Relaxed structures: P4/mmm TaRu(101) on Pnma Pd3B(001)

3 cells of TaRu(101) on 1 of Pd3B(001), with [1-1-1] along [100]; the film is strained by +2.8% and −2.4% in the plane and −0.3% along its normal. The learned potential PET-MAD placed the film on the substrate, for up to three pairs of terminations. DFT then relaxed up to 6 Å on each side of the interface, with the rest of the substrate held and the rest of the film rigid, and the same atoms of each slab alone.

The interface (10 B, 30 Pd, 18 Ru and 18 Ta atoms), relaxed in r2SCAN+rVV10:
76
Lattice="5.4737 0 0 0 7.6083 0 0 0 38.4" pbc="T T F"
Pd 2.971 1.903 7.355
Pd 4.433 4.304 7.357
B 0.408 5.708 7.431
Pd 4.435 7.111 7.36
Pd 1.747 4.311 7.988
Pd 1.749 7.102 7.986
Pd 0.22 1.903 8.152
B 3.281 5.708 8.558
B 2.069 1.9 9.175
Pd 5.231 5.704 9.667
Pd 3.689 0.547 9.776
Pd 3.69 3.254 9.775
Pd 0.966 0.536 10.483
Pd 0.965 3.266 10.484
Pd 2.51 5.704 10.549
B 4.867 1.902 11.009
B 0.604 5.707 11.648
Pd 2.945 1.902 12.089
Pd 4.489 4.346 12.174
Pd 4.489 7.066 12.174
Pd 1.754 4.338 12.874
Pd 1.769 7.076 12.893
Pd 0.2 1.901 12.991
B 3.339 5.687 13.38
B 2.122 1.906 14.041
Pd 5.271 5.73 14.456
Pd 3.749 0.581 14.652
Pd 3.67 3.283 14.651
Pd 1.038 0.579 15.334
Pd 0.933 3.291 15.293
Pd 2.549 5.722 15.353
B 4.811 1.966 15.878
B 0.618 5.44 16.344
Pd 4.586 6.898 16.992
Pd 4.598 4.139 17.237
Pd 3.056 1.707 17.27
Pd 1.883 4.199 17.649
Pd 1.759 6.911 17.69
Pd 0.293 1.677 17.773
B 3.421 5.653 18.126
Ta 3.672 0.238 19.507
Ta 5.465 5.31 19.578
Ta 1.769 2.671 19.749
Ru 4.468 2.776 19.975
Ru 2.682 5.291 20.038
Ru 0.832 0.176 20.055
Ru 2.683 1.487 22.039
Ru 0.856 4.022 22.025
Ru 4.492 6.546 22.038
Ta 5.375 1.477 22.051
Ta 3.609 4.023 22.071
Ta 1.768 6.569 22.082
Ru 0.828 0.205 24.187
Ru 4.48 2.733 24.194
Ru 2.639 5.26 24.202
Ta 3.538 0.186 24.398
Ta 1.708 2.717 24.377
Ta 5.357 5.268 24.389
Ru 2.213 1.191 26.605
Ta 4.95 1.191 26.605
Ru 0.389 3.727 26.605
Ta 3.126 3.727 26.605
Ta 1.301 6.263 26.605
Ru 4.038 6.263 26.605
Ta 1.267 2.436 28.876
Ru 3.998 2.429 28.854
Ru 2.173 4.965 28.854
Ta 4.916 4.972 28.876
Ru 0.349 7.502 28.854
Ta 3.091 7.508 28.876
Ru 2.173 1.16 30.916
Ru 0.349 3.696 30.916
Ru 3.998 6.233 30.916
Ta 4.913 1.174 31.133
Ta 3.088 3.711 31.133
Ta 1.263 6.247 31.133

The strained slab of P4/mmm TaRu(101) alone (18 Ru and 18 Ta atoms), relaxed in r2SCAN+rVV10:
36
Lattice="5.4737 0 0 0 7.6083 0 0 0 25.6" pbc="T T F"
Ta 4.01 0.494 7.049
Ta 2.185 3.03 7.049
Ta 0.361 5.566 7.049
Ru 1.271 0.489 7.312
Ru 4.92 3.025 7.312
Ru 3.095 5.561 7.312
Ru 3.102 1.761 9.337
Ru 1.278 4.298 9.337
Ru 4.927 6.834 9.337
Ta 0.366 1.765 9.35
Ta 4.015 4.301 9.35
Ta 2.19 6.837 9.35
Ru 1.247 0.475 11.492
Ru 4.896 3.012 11.492
Ru 3.072 5.548 11.492
Ta 3.961 0.467 11.709
Ta 2.136 3.003 11.709
Ta 0.312 5.54 11.709
Ru 2.657 1.443 13.912
Ta 5.393 1.443 13.912
Ru 0.832 3.979 13.912
Ta 3.569 3.979 13.912
Ta 1.744 6.515 13.912
Ru 4.481 6.515 13.912
Ru 0.792 0.146 16.162
Ta 3.535 0.152 16.184
Ta 1.71 2.688 16.184
Ru 4.441 2.682 16.162
Ru 2.617 5.218 16.162
Ta 5.359 5.224 16.184
Ru 2.617 1.413 18.224
Ru 0.792 3.949 18.224
Ru 4.441 6.485 18.224
Ta 5.356 1.427 18.441
Ta 3.531 3.963 18.441
Ta 1.707 6.499 18.441
